Relaxed structures from a DFT study of an O vacancy near the interface of amorphous Al2O3 on bixbyite In2O3(001)

They can include metastable forms and reference structures, such as a clean host or a free molecule. Learned potentials proposed many of the starting structures, and made any amorphous part.

A periodic cell (Al88In96O275, charge +2), relaxed in HSE06:
459
Lattice="10.1571 10.1571 0 -10.1571 10.1571 0 0 0 26.5713" pbc="T T T"
O -0.576 3.225 0.001
O -0.564 13.39 -0.001
O -3.712 4.004 0.167
O 1.946 4.497 0.248
O -3.701 14.158 0.177
O 1.951 14.653 0.275
O -6.283 9.49 0.365
O 3.871 9.496 0.363
In -7.478 7.789 0.956
In 2.684 7.785 0.953
In -2.292 2.699 1.124
In 0.089 4.959 1.077
In -2.542 7.768 1.147
In 0.213 9.85 1.074
In -2.281 12.852 1.123
In 0.086 15.115 1.095
In 0.21 20.001 1.084
In 2.711 2.801 1.239
In 7.609 7.765 1.154
In -4.8 5.445 1.273
In 5.355 5.44 1.276
In -4.866 10.74 1.251
In 5.29 10.739 1.254
In 2.712 12.95 1.252
O -0.848 1.251 2.109
O 1.194 6.44 2.14
O -3.841 9.104 2.131
O 6.313 9.105 2.138
O -0.843 11.408 2.104
O 1.195 16.597 2.146
O -5.969 14.213 2.244
O 4.193 14.213 2.244
O -6.15 6.804 2.333
O 4.006 6.804 2.337
O -8.444 9.178 2.421
O 1.713 9.179 2.414
O -1.419 4.146 2.483
O -3.362 6.359 2.528
O -1.082 8.677 2.474
O -1.418 14.298 2.486
O -3.365 16.513 2.533
O -1.086 18.834 2.481
O -6.497 11.512 2.553
O 3.665 11.509 2.557
O -3.662 11.898 2.632
O 6.495 11.901 2.634
O 1.37 3.643 2.681
O 1.373 13.798 2.692
In 2.646 5.257 3.313
In -2.334 10.294 3.322
In 7.823 10.297 3.328
In 2.651 15.416 3.314
In 0.479 7.771 3.643
In 0.48 17.931 3.646
In -0.184 2.691 3.678
In -4.642 7.782 3.662
In 5.513 7.781 3.665
In -0.182 12.844 3.681
In -5.247 12.85 3.762
In 4.915 12.854 3.765
In -7.502 10.333 3.989
In 2.658 10.327 3.99
In -2.366 5.243 4.056
In -2.369 15.397 4.058
O 1.342 1.723 4.84
O -1.054 6.826 4.806
O -6.155 8.747 4.755
O 4.003 8.746 4.762
O 1.345 11.872 4.836
O -3.725 13.859 4.822
O 6.437 13.861 4.832
O -1.055 16.983 4.802
O 3.649 4.157 4.915
O 1.725 6.373 4.88
O -3.374 9.21 4.851
O 6.784 9.213 4.855
O -1.416 11.447 4.866
O 8.739 11.451 4.875
O 3.655 14.315 4.914
O 1.726 16.534 4.878
O -3.842 6.459 5.233
O 6.312 6.46 5.236
O -8.913 9.134 5.207
O 1.249 9.127 5.205
O -0.955 4.054 5.26
O -6.07 11.514 5.281
O 4.093 11.514 5.28
O -0.958 14.209 5.257
In 0.149 0.523 6.217
In -2.384 2.723 6.221
In 2.676 2.728 6.223
In 0.152 5.607 6.213
In -7.494 7.804 6.2
In -2.413 7.801 6.198
In 2.664 7.798 6.205
In 7.748 7.803 6.195
In -4.938 9.986 6.192
In 5.224 9.991 6.195
In 0.149 10.672 6.211
In -2.386 12.874 6.211
In 2.681 12.885 6.217
In -4.948 15.08 6.227
In 5.213 15.083 6.233
In 0.152 15.765 6.206
O 1.256 4.074 7.217
O -6.072 6.466 7.194
O 4.087 6.46 7.205
O -0.985 9.144 7.161
O -3.826 11.542 7.166
O 6.332 11.546 7.18
O 1.262 14.232 7.196
O -0.985 19.309 7.171
O -6.532 9.235 7.541
O 3.637 9.227 7.544
O -3.37 14.301 7.544
O -1.432 16.547 7.546
O -3.365 4.148 7.563
O -1.43 6.389 7.557
O 1.331 6.837 7.641
O -3.763 8.78 7.614
O 6.405 8.78 7.616
O -8.458 11.472 7.592
O 1.708 11.468 7.58
O -1.049 11.91 7.633
O 1.325 17.003 7.633
O -1.051 1.763 7.65
O -6.145 13.851 7.675
O 4.018 13.852 7.676
In 2.667 5.268 8.421
In -2.416 10.353 8.369
In 7.743 10.357 8.377
In 2.667 15.434 8.407
In -5.325 7.834 8.731
In -0.216 7.811 8.733
In 4.856 7.824 8.722
In -4.595 12.874 8.742
In 0.488 12.893 8.74
In -0.215 17.973 8.729
In 0.485 2.74 8.763
In 5.57 12.891 8.758
In -2.4 5.283 9.083
In -7.496 10.353 9.097
In 2.674 10.354 9.088
In -2.392 15.421 9.06
O 6.394 6.848 9.824
O -3.775 6.853 9.806
O -1.042 3.714 9.903
O 1.323 8.788 9.858
O -1.444 9.248 9.898
O 8.7 9.247 9.917
O -3.376 11.463 9.927
O 6.786 11.464 9.941
O -6.152 11.923 9.923
O 4.012 11.919 9.923
O -1.051 13.852 9.865
O 1.295 18.953 9.89
O 1.699 4.175 9.998
O 3.62 6.415 9.971
O 1.695 14.333 9.963
O 3.586 16.589 9.955
O -3.797 4.104 10.308
O -0.979 6.474 10.341
O -6.111 9.18 10.32
O 4.106 9.176 10.314
O 1.254 11.562 10.341
O -3.798 14.235 10.271
O -0.98 16.628 10.308
O 1.239 1.407 10.361
In -4.978 5.648 11.228
In 5.218 5.588 11.203
In -2.472 7.848 11.215
In 7.723 7.823 11.215
In 0.098 10.041 11.241
In 2.678 2.724 11.332
In -2.382 2.768 11.263
In 0.142 4.937 11.315
In -7.53 7.857 11.307
In 2.672 7.853 11.271
In -4.98 10.717 11.294
In 5.191 10.719 11.292
In -2.39 12.893 11.256
In 2.681 12.908 11.299
In 0.119 15.077 11.28
In 0.092 20.2 11.274
O -3.891 9.177 12.208
O -6.039 14.246 12.177
O 4.12 14.24 12.171
O 6.27 9.149 12.326
O -1.002 1.431 12.357
O 1.25 6.464 12.405
O -0.985 11.563 12.374
O 1.134 16.629 12.408
O -3.447 6.436 12.537
O -3.348 16.492 12.525
O -1.088 8.806 12.569
O 1.706 9.252 12.569
O -3.746 11.99 12.62
O 6.402 12.004 12.592
O -1.443 14.322 12.626
O -1.152 19.017 12.608
O -1.363 4.169 12.726
O -6.195 6.904 12.678
O 3.994 6.933 12.728
O -8.559 9.217 12.667
O 1.337 13.842 12.701
O 1.363 3.69 12.768
O -6.56 11.476 12.826
O 3.656 11.495 12.835
In 2.743 5.299 13.444
In -2.485 10.314 13.398
In 7.62 10.377 13.406
In 2.686 15.459 13.4
In 0.337 7.824 13.747
In 5.634 7.568 13.779
In -5.245 12.866 13.84
In 0.244 17.969 13.794
In -0.096 2.678 13.861
In -4.686 7.804 13.893
In -0.209 12.989 13.878
In 4.948 12.962 13.853
In -2.447 5.392 14.025
In 2.37 10.46 14.143
In -2.294 15.499 14.17
In -7.614 10.205 14.262
O 3.787 4.157 14.814
O -1.252 6.906 14.804
O -3.134 8.948 14.828
O 3.705 14.326 14.812
O -1.625 17.455 14.768
O -3.469 3.741 14.986
O -6.017 9.053 14.973
O 1 1.302 15.058
O 1.065 11.808 15.097
O -3.41 13.706 15.1
O 6.052 6.068 15.207
O 6.2 9.018 15.186
O 0.942 9.212 15.152
O 8.581 10.969 15.18
O -1.484 11.34 15.197
O -4.388 11.383 15.205
O 5.987 11.611 15.218
O -4.107 6.229 15.267
O -0.752 14.509 15.259
O 2.142 16.413 15.267
O 2.288 6.268 15.396
O 1.038 18.974 15.458
O -1.06 3.407 15.625
Al -2.945 12.13 15.803
Al 7.557 12.407 15.751
Al -2.153 8.027 15.903
Al 7.688 8.244 16.02
Al -0.078 10.406 16.043
Al 5.141 10.36 16.041
O 3.428 10.988 15.965
Al 10.079 10.228 16.097
Al -5.405 10.275 16.099
O -6.86 11.264 16.246
O 1.516 3.742 16.299
Al -4.108 4.809 16.279
Al 3.043 4.76 16.319
Al -4.14 14.848 16.261
Al 3.045 15.093 16.293
O 1.606 14.028 16.523
Al 1.865 1.995 16.721
Al 1.981 12.214 16.68
Al 0.065 14.946 16.733
Al 1.649 17.449 16.657
Al -0.107 4.402 16.757
Al 1.563 6.819 16.933
O -1.012 9.051 16.867
O 9.002 9.029 16.963
O -0.035 6.128 17.053
O -5.529 14.182 17.125
O 4.65 14.26 17.106
O 0.073 16.674 17.151
O -3.032 7.575 17.347
O -2.656 4.821 17.407
O 6.902 7.571 17.405
O -2.735 15.029 17.408
O 0.595 0.996 17.528
O 0.722 11.168 17.493
O 7.326 12.205 17.532
O -4.569 9.865 17.568
O -2.869 12.203 17.564
O 2.845 16.287 17.638
O 5.557 9.927 17.651
O 2.737 5.796 17.812
O 1.355 8.255 17.985
O 1.43 18.636 18.028
O -0.415 14.063 18.278
O 2.426 2.769 18.432
O -0.412 3.792 18.436
Al -2.478 6.291 18.384
Al -0.403 8.305 18.401
O 2.535 12.827 18.417
Al -2.179 13.62 18.424
Al -2.635 16.466 18.432
Al -0.331 18.254 18.352
Al -2.18 3.385 18.5
Al -4.271 8.255 18.571
Al -6.002 13.32 18.59
Al 4.232 13.365 18.569
Al 5.792 8.287 18.666
Al -3.663 10.952 18.724
Al 6.541 10.984 18.734
O 4.074 7.894 18.899
O -5.992 7.973 18.963
Al 2.537 8.612 19.299
Al -7.543 8.687 19.328
Al -9.408 10.799 19.282
Al 0.816 10.903 19.264
Al 1.13 13.739 19.262
Al 1.119 3.526 19.433
O -3.882 6.57 19.369
O -1.207 7.009 19.435
O -5.169 11.921 19.374
O 5.038 11.969 19.394
Al 3.34 16.352 19.396
O -1.288 17.077 19.433
Al 3.337 6.115 19.497
O 6.191 6.601 19.49
O -3.295 9.388 19.569
O 6.783 9.421 19.649
O -0.409 9.63 19.598
O -0.442 19.65 19.617
O -3.267 3.903 19.738
O 4.307 4.504 19.706
O 2.467 10.329 19.709
O -7.693 10.391 19.747
O -3.226 14.057 19.741
O 4.29 14.717 19.661
O -2.453 11.6 20.045
O 7.746 11.632 20.017
O 0.338 12.375 20.135
O 0.353 2.112 20.227
O 1.872 15.049 20.15
O 1.912 4.811 20.346
O 2.097 7.272 20.327
O 2.135 17.476 20.308
Al -4.196 5.335 20.605
Al -4.211 15.446 20.649
Al 8.237 9.809 20.683
Al -1.928 9.867 20.682
Al -6.221 11.139 20.791
Al 3.965 11.139 20.776
Al -3.651 12.718 20.949
Al 6.495 12.726 20.941
O 4.269 6.237 21.242
O -5.83 6.269 21.199
Al -1.567 6.801 21.262
Al -1.589 16.917 21.259
Al 3.731 14.37 21.415
Al 3.699 4.197 21.474
O -7.051 12.602 21.535
O 3.122 12.609 21.488
Al -0.874 2.244 21.589
Al -0.864 12.439 21.557
Al 1.675 16.303 21.622
O -2.821 5.687 21.725
Al 1.678 6.141 21.701
O -4.608 11.372 21.743
O 5.561 11.374 21.744
O 7.903 8.347 21.805
O -2.244 8.39 21.797
O -6.414 9.496 21.784
O 3.752 9.495 21.782
O -4.694 14.083 21.83
O 5.469 14.107 21.805
O -2.834 15.809 21.763
O -0.095 6.109 22.009
O -0.952 10.71 22.008
O 9.157 10.674 22.036
O -0.091 16.262 21.987
O -2.378 2.949 22.109
O -2.374 13.096 22.12
Al -6.16 7.712 22.192
Al 3.994 7.712 22.22
O 0.162 3.388 22.507
O 0.165 13.551 22.49
O 2.493 14.821 22.608
Al 1.827 2.83 22.843
O 2.526 4.646 22.763
Al 1.841 13.019 22.8
O 2.412 7.346 22.887
O 1.511 11.141 22.94
O 2.417 17.488 22.863
O -8.668 11.113 22.956
Al -3.202 4.235 23.102
Al -3.19 14.381 23.12
Al -7.217 10.148 23.215
Al 2.953 10.168 23.21
Al -3.207 8.309 23.346
Al 0.006 0.068 23.421
Al -0.194 4.95 23.414
Al 6.954 8.293 23.355
Al 0.024 10.251 23.41
Al -0.174 15.112 23.402
O -4.924 7.742 23.483
O 5.239 7.725 23.49
Al -4.424 11.348 23.494
Al 5.747 11.348 23.494
O 0.129 8.59 23.96
O -3.244 10.033 23.985
O 6.909 10.021 23.992
O 0.127 18.724 23.968
O -6.047 11.084 24.131
O 4.124 11.091 24.13
O -1.718 4.685 24.178
O -4.016 5.401 24.173
O -3.978 12.884 24.187
O 6.178 12.894 24.176
O -1.696 14.842 24.181
O -4.009 15.54 24.199
O -2.191 7.403 24.436
O -2.19 17.554 24.454
Al 1.773 17.854 24.543
O 1.649 3.126 24.613
O 0.873 5.868 24.557
Al 1.776 7.715 24.566
O 1.661 13.331 24.581
O 0.89 16.028 24.552
O -7.644 9.345 24.668
O 2.511 9.367 24.661
O -0.663 1.053 24.793
O -0.652 11.231 24.781
Al 4.845 6.347 24.915
Al -5.317 6.357 24.895
Al 2.333 4.846 25.131
Al 2.334 15.033 25.181
O 4.116 4.59 25.31
Al -2.653 5.835 25.253
O 4.11 14.746 25.273
Al -2.641 15.98 25.265
Al -0.693 7.8 25.401
Al -2.217 10.526 25.38
Al 7.93 10.51 25.392
Al -0.69 17.949 25.418
O 3.158 6.828 25.471
O 3.149 16.969 25.47
Al 0.466 2.248 25.599
Al 0.482 12.434 25.577
Al -4.881 13.432 25.594
Al 5.268 13.434 25.582
Al -6.928 10.636 25.763
Al 3.234 10.647 25.76
O -4.122 6.726 26.292
O 6.04 6.727 26.307
O 0.895 8.087 26.328
O -1.526 9.168 26.318
O 8.625 9.159 26.331
O 0.892 18.24 26.339
O -5.938 12.169 26.441
O 4.219 12.176 26.441
O -1.357 6.364 26.543
O -8.568 11.326 26.549
O -3.201 11.329 26.532
O 1.597 11.348 26.532
O 6.949 11.327 26.534
O -1.351 16.512 26.556

A periodic cell (Al88In96O275, charge +1, net moment 1 μB), relaxed in HSE06:
459
Lattice="10.1571 10.1571 0 -10.1571 10.1571 0 0 0 26.5713" pbc="T T T"
O -3.707 4.002 0.165
O -3.712 14.152 0.179
O 1.947 4.495 0.261
O 1.948 14.655 0.265
O -6.286 9.488 0.364
O 3.871 9.491 0.36
In -7.48 7.783 0.957
In 2.681 7.782 0.957
In -2.288 2.694 1.123
In 0.087 4.954 1.085
In 0.213 9.842 1.078
In -2.286 12.848 1.124
In 0.086 15.112 1.088
In 0.21 19.999 1.081
In 2.71 2.793 1.247
In -2.542 7.761 1.151
In 7.612 7.763 1.153
In 2.712 12.95 1.245
In -4.802 5.44 1.269
In 5.356 5.438 1.276
In -4.866 10.733 1.253
In 5.29 10.734 1.251
O -0.847 1.247 2.104
O 1.196 6.434 2.143
O -3.842 9.096 2.133
O 6.314 9.099 2.136
O -0.845 11.402 2.102
O 1.195 16.592 2.143
O -5.967 14.206 2.246
O 4.194 14.206 2.24
O -6.15 6.798 2.331
O 4.008 6.798 2.335
O -8.443 9.174 2.419
O 1.715 9.173 2.415
O -1.417 4.137 2.483
O -3.361 6.348 2.527
O -1.08 8.669 2.477
O -1.417 14.293 2.484
O -3.36 16.507 2.531
O -1.082 18.828 2.478
O -6.494 11.504 2.555
O 3.664 11.504 2.553
O -3.661 11.889 2.633
O 6.497 11.893 2.63
O 1.371 3.636 2.687
O 1.373 13.794 2.686
In 2.651 5.249 3.319
In -2.333 10.285 3.327
In 7.824 10.289 3.329
In 2.653 15.407 3.315
In 0.483 7.763 3.65
In 0.483 17.922 3.65
In -0.18 2.679 3.684
In -4.635 7.769 3.667
In 5.521 7.771 3.67
In -0.178 12.835 3.682
In -5.243 12.841 3.767
In 4.917 12.844 3.764
In -7.493 10.319 3.995
In 2.666 10.317 3.992
In -2.362 5.23 4.061
In -2.363 15.386 4.061
O 1.349 1.708 4.839
O -1.047 6.811 4.805
O -6.149 8.733 4.756
O 4.008 8.732 4.76
O 1.351 11.861 4.833
O -3.716 13.845 4.825
O 6.444 13.844 4.829
O -1.048 16.969 4.801
O 3.657 4.144 4.916
O 1.731 6.363 4.881
O -3.366 9.194 4.854
O 6.791 9.197 4.856
O -1.409 11.434 4.865
O 8.746 11.437 4.87
O 3.661 14.302 4.911
O 1.732 16.523 4.877
O -3.834 6.443 5.233
O 6.32 6.445 5.237
O -8.902 9.118 5.208
O 1.257 9.114 5.206
O -0.95 4.04 5.26
O -6.06 11.498 5.282
O 4.102 11.498 5.277
O -0.951 14.195 5.257
In 0.157 0.505 6.221
In -2.378 2.704 6.228
In 2.686 2.712 6.229
In 0.16 5.591 6.221
In -7.481 7.785 6.209
In -2.402 7.783 6.206
In 2.674 7.783 6.212
In 7.757 7.786 6.204
In -4.928 9.97 6.203
In 5.231 9.975 6.205
In 0.157 10.657 6.216
In -2.379 12.856 6.219
In 2.689 12.869 6.221
In -4.938 15.064 6.237
In 5.223 15.064 6.237
In 0.162 15.749 6.212
O 1.269 4.056 7.212
O -6.057 6.447 7.194
O 4.097 6.444 7.207
O -0.974 9.126 7.166
O -3.814 11.521 7.174
O 6.343 11.526 7.182
O 1.274 14.215 7.198
O -0.973 19.287 7.17
O -6.514 9.212 7.543
O 3.647 9.21 7.542
O -3.36 14.282 7.547
O -1.419 16.528 7.545
O -1.038 1.735 7.64
O -3.356 4.131 7.559
O -1.421 6.369 7.555
O 1.34 6.821 7.643
O -3.748 8.758 7.618
O 6.414 8.762 7.621
O -8.442 11.449 7.589
O 1.719 11.448 7.577
O -1.039 11.89 7.632
O 1.342 16.981 7.637
O -6.132 13.832 7.677
O 4.029 13.83 7.672
In 2.68 5.252 8.432
In -2.401 10.328 8.387
In 7.757 10.335 8.39
In 2.688 15.412 8.421
In -5.295 7.803 8.743
In -0.205 7.792 8.748
In 4.865 7.805 8.739
In 0.5 12.871 8.744
In -0.195 17.954 8.738
In 0.499 2.713 8.764
In -4.584 12.857 8.759
In 5.577 12.872 8.768
In -2.38 5.251 9.089
In -7.479 10.332 9.103
In 2.679 10.332 9.095
In -2.38 15.4 9.067
O -3.741 6.83 9.826
O 6.413 6.819 9.817
O -1.035 3.676 9.874
O 1.333 8.768 9.871
O -1.431 9.219 9.915
O 8.733 9.225 9.918
O -3.363 11.444 9.93
O 6.794 11.447 9.938
O -6.138 11.899 9.931
O 4.021 11.897 9.926
O -1.038 13.831 9.86
O 1.325 18.928 9.889
O 1.713 4.145 9.989
O 3.632 6.399 9.975
O 1.711 14.301 9.965
O 3.632 16.556 9.957
O -3.785 4.072 10.303
O -0.953 6.446 10.331
O -6.077 9.162 10.312
O 4.094 9.162 10.31
O 1.256 11.538 10.338
O -3.783 14.217 10.281
O -0.956 16.6 10.304
O 1.254 1.377 10.358
In 5.24 5.583 11.226
In 7.749 7.794 11.219
In -2.373 2.721 11.272
In 2.682 2.697 11.341
In 0.149 4.901 11.307
In -4.91 5.625 11.263
In -7.48 7.834 11.298
In -2.434 7.802 11.259
In 2.682 7.842 11.296
In 0.117 10.016 11.271
In -4.961 10.694 11.31
In 5.199 10.697 11.305
In -2.371 12.87 11.263
In 2.679 12.867 11.316
In 0.143 15.05 11.281
In 0.118 20.166 11.296
O -3.868 9.147 12.215
O 6.297 9.12 12.204
O -6.027 14.221 12.173
O 4.136 14.217 12.158
O -0.991 1.373 12.37
O 1.255 6.446 12.394
O -0.978 11.541 12.368
O 1.213 16.603 12.35
O -3.326 16.482 12.544
O -1.399 4.128 12.631
O -3.362 6.377 12.593
O -1.067 8.79 12.601
O 1.699 9.229 12.614
O -3.736 11.974 12.623
O 6.418 11.958 12.633
O -1.401 14.284 12.621
O -1.092 18.94 12.631
O -6.136 6.885 12.675
O 4.033 6.905 12.714
O -8.5 9.195 12.664
O 1.359 13.831 12.72
O 1.363 3.668 12.755
O -6.544 11.469 12.836
O 3.624 11.496 12.839
In 2.746 5.281 13.417
In -2.478 10.292 13.411
In 7.655 10.276 13.422
In 2.723 15.451 13.379
In 5.649 7.625 13.784
In 0.378 7.811 13.778
In -5.235 12.872 13.844
In 4.92 12.945 13.814
In 0.364 17.913 13.794
In -0.157 2.715 13.882
In -4.635 7.75 13.915
In -0.167 12.924 13.888
In -2.291 5.311 14.134
In -2.265 15.448 14.149
In -7.601 10.213 14.277
In 2.518 10.307 14.259
O 3.826 4.209 14.814
O -1.221 6.968 14.842
O 3.789 14.411 14.807
O -1.334 17.211 14.826
O -3.153 8.95 14.857
O 6.786 8.959 14.905
O -5.993 9.041 14.972
O 1.02 1.376 15.066
O -3.477 3.576 15.065
O 1.064 11.696 15.093
O -3.426 13.711 15.085
O -4.036 6.145 15.245
O 8.621 11.217 15.184
O -1.488 11.296 15.191
O -4.375 11.393 15.207
O 5.761 11.431 15.204
O -4.042 16.27 15.224
O 2.125 16.452 15.244
O -0.882 4.058 15.334
O 2.273 6.302 15.347
O 1.033 9.095 15.29
O -0.796 14.371 15.31
O 1.082 19.04 15.445
Al -2.922 12.138 15.793
Al 7.25 12.177 15.768
Al -2.144 8.054 15.927
Al 7.904 8.092 15.95
Al -0.044 0.148 16.086
Al -5.39 10.277 16.085
Al -0.05 10.377 16.059
Al 4.76 10.461 16.191
O -6.845 11.283 16.239
Al -4.124 14.87 16.248
Al -4.136 4.744 16.258
Al 3.077 4.84 16.309
O 3.292 11.333 16.331
Al 3.041 15.11 16.281
O 1.578 3.821 16.368
O 1.585 14.068 16.456
Al 1.894 2.051 16.717
Al -0.002 4.653 16.715
Al 1.856 12.294 16.741
Al 0.036 14.952 16.73
Al 1.653 17.469 16.661
Al 1.678 7.036 16.858
O -1.004 9.05 16.895
O -1.077 19.211 16.907
O -5.513 14.216 17.129
O 4.615 14.255 17.119
O 0.069 6.37 17.173
O 0.081 16.682 17.18
O -3.069 7.593 17.349
O -2.694 4.849 17.393
O 7.007 7.587 17.367
O -2.709 15.026 17.397
O 0.613 1.051 17.526
O 0.607 11.235 17.528
O 7.269 12.199 17.539
O -4.582 9.881 17.575
O 5.539 9.879 17.597
O -2.864 12.207 17.559
O 2.843 16.3 17.634
O 2.825 5.947 17.751
O 1.443 8.394 18.004
O 1.439 18.658 18.028
O -0.412 3.863 18.324
O -0.415 14.099 18.314
Al -0.32 18.289 18.346
O 2.441 2.773 18.449
Al -2.184 3.436 18.425
Al -2.546 6.306 18.39
Al -0.335 8.19 18.364
Al -2.173 13.619 18.419
Al -2.588 16.469 18.409
O 2.422 12.932 18.479
Al -4.295 8.28 18.569
Al 5.825 8.266 18.61
Al -5.992 13.339 18.581
Al 4.145 13.364 18.563
Al -3.659 10.957 18.721
Al 6.492 10.966 18.735
O -6.011 7.996 18.973
O 4.107 7.953 18.95
Al -7.56 8.71 19.343
Al -9.411 10.843 19.271
Al 0.757 10.891 19.272
Al 1.096 3.568 19.367
O -3.939 6.578 19.377
O 6.195 6.579 19.419
O -1.247 6.97 19.441
Al 2.571 8.678 19.352
O -5.163 11.941 19.38
O 4.978 11.955 19.36
Al 1.076 13.767 19.357
Al 3.353 16.382 19.397
O -1.275 17.107 19.442
Al 3.351 6.167 19.474
O -3.326 9.392 19.584
O 6.788 9.4 19.605
O -0.413 9.56 19.598
O -0.445 19.688 19.596
O -3.246 3.896 19.72
O 4.293 4.526 19.696
O 2.441 10.393 19.744
O -3.231 14.051 19.732
O 4.274 14.723 19.658
O -7.709 10.414 19.763
O -2.455 11.591 20.044
O 7.697 11.6 20.026
O 0.306 2.171 20.18
O 0.288 12.366 20.168
O 1.866 15.055 20.24
O 1.877 4.856 20.281
O 2.105 7.305 20.329
O 2.121 17.489 20.309
Al -4.214 5.319 20.593
Al -4.209 15.453 20.617
Al -1.924 9.84 20.662
Al 8.225 9.829 20.66
Al -6.225 11.157 20.787
Al 3.924 11.168 20.773
Al -3.658 12.714 20.935
Al 6.491 12.73 20.929
O -5.858 6.269 21.207
O 4.284 6.256 21.224
Al -1.584 6.788 21.255
Al -1.591 16.939 21.256
Al 3.697 14.4 21.418
Al 3.704 4.211 21.454
O -7.053 12.619 21.529
O 3.097 12.635 21.503
Al -0.88 2.264 21.58
Al -0.882 12.427 21.582
Al 1.668 16.327 21.641
O -2.842 5.677 21.721
Al 1.666 6.148 21.672
O -4.619 11.381 21.745
O 5.531 11.389 21.73
O -2.84 15.826 21.738
O -2.255 8.376 21.797
O 7.891 8.37 21.795
O -6.419 9.504 21.782
O 3.732 9.5 21.776
O -4.695 14.096 21.815
O 5.452 14.107 21.789
O -0.104 6.114 22.008
O -0.97 10.694 22.014
O 9.17 10.689 22.015
O -0.1 16.282 22
O -2.39 2.949 22.105
O -2.39 13.098 22.12
Al -6.165 7.722 22.194
Al 3.986 7.719 22.208
O 0.154 3.392 22.509
O 0.154 13.557 22.505
O 2.506 4.662 22.712
O 2.497 14.834 22.674
Al 1.827 2.849 22.829
Al 1.832 13.025 22.817
O 2.407 7.343 22.882
O 1.499 11.14 22.948
O 2.409 17.509 22.868
O -8.666 11.128 22.952
Al -3.213 4.244 23.089
Al -3.207 14.391 23.105
Al -7.218 10.159 23.214
Al 2.941 10.166 23.209
Al -3.211 8.309 23.344
Al 6.943 8.308 23.345
Al 0.005 0.081 23.408
Al -0.195 4.957 23.411
Al 0.015 10.244 23.41
Al -0.186 15.123 23.404
O -4.929 7.745 23.483
O 5.227 7.74 23.486
Al -4.425 11.354 23.492
Al 5.733 11.358 23.48
O 0.125 8.584 23.965
O -3.249 10.034 23.986
O 6.903 10.036 23.98
O 0.122 18.738 23.964
O -6.046 11.086 24.134
O 4.115 11.089 24.127
O -1.723 4.691 24.169
O -4.024 5.404 24.17
O -3.988 12.893 24.184
O 6.165 12.9 24.168
O -1.712 14.853 24.172
O -4.02 15.555 24.183
O -2.198 7.406 24.44
O -2.199 17.568 24.443
Al 1.768 17.865 24.549
O 1.653 3.144 24.604
O 0.871 5.87 24.561
Al 1.77 7.712 24.559
O 1.656 13.319 24.595
O 0.875 16.036 24.559
O -7.65 9.356 24.667
O 2.508 9.362 24.662
O -0.665 1.063 24.784
O -0.659 11.224 24.784
Al -5.321 6.359 24.898
Al 4.837 6.352 24.908
Al 2.328 4.858 25.151
Al -2.658 5.833 25.25
Al 2.33 15.029 25.162
O 4.11 4.59 25.299
O 4.111 14.75 25.294
Al -2.651 15.995 25.251
Al -0.697 7.796 25.405
Al -2.223 10.519 25.383
Al 7.928 10.517 25.381
Al -0.697 17.956 25.409
O 3.149 6.822 25.471
O 3.145 16.976 25.465
Al 0.469 2.256 25.589
Al 0.475 12.424 25.582
Al -4.891 13.431 25.593
Al 5.268 13.434 25.583
Al -6.929 10.639 25.763
Al 3.232 10.643 25.759
O -4.125 6.726 26.293
O 6.034 6.725 26.3
O 0.891 8.085 26.332
O -1.531 9.164 26.322
O 8.62 9.165 26.324
O 0.888 18.245 26.336
O -5.942 12.168 26.444
O 4.218 12.172 26.438
O -1.359 6.359 26.542
O -8.568 11.333 26.543
O -3.206 11.326 26.532
O 1.593 11.34 26.536
O 6.947 11.331 26.527
O -1.358 16.519 26.545
O -0.574 3.227 26.568
O -0.572 13.386 26.568
